AgAu3Sn (Cm)

This crystal was derived from Ag4Sn (I4/m; itself a constructed crystal) by replacing 75% of the Ag by Au in an ordered pattern.

How was it computed?
We optimised the atoms and lattice with plane-wave r2SCAN in our DFT code, keeping the symmetry. For comparison we relaxed it with PBEsol (our DFT code) and the machine-learned potential MACE-MPA-0.

Computing times, on virtual CPUs of a shared AMD EPYC server
Method | k-points | One run
r2SCAN (our DFT code) | 11×11×11 | 5.1 min on 1 CPU
PBEsol (our DFT code) | 11×11×11 | 2.9 min on 1 CPU
r2SCAN-L (VASP) | 11×11×11 | not given
r2SCAN+rVV10 (VASP) | 11×11×11 | not given
MACE-MPA-0 | n/a | under 1 s on 1 CPU
One run is the wall time to compute the 5-atom cell from scratch, at fixed geometry with those k-points, plus any analysis of its bands, orbitals and charges, which differs between methods.

The density of states is a broadened average over interpolated bands, and can be 20% or more from the value at the Fermi level itself.

Where are the atoms?
The crystal is monoclinic, Cm (No. 8), with a = 9.239 Å, b = 4.275 Å, c = 6.492 Å, β = 133.5°. Its sites are Au 2a (0.200, 0, 0.592), 2a (0.599, 0, 0.797), 2a (0.398, 0, 0.204); Ag 2a (0.809, 0, 0.406); Sn 2a (0.994, 0, 0.001).

What does the calculation predict?
Method | Formation energy (eV/atom) | Volume per atom (Å³) | Bulk modulus (GPa) | Density of states within 0.4 eV of E_F (states/eV per atom)
r2SCAN | −0.026 | 18.59 | n/a | 0.29
PBEsol | −0.078 | 18.01 | 129 | 0.30
MACE-MPA-0 | −0.067 | 19.26 | 93 | n/a

It has no band gap in r2SCAN.

What is known of its stability?
At 0 K, r2SCAN finds no imaginary vibration at the zone centre. Its r2SCAN energy of mixing from Ag4Sn and Au4Sn in the I4/m structure is −34 meV/atom.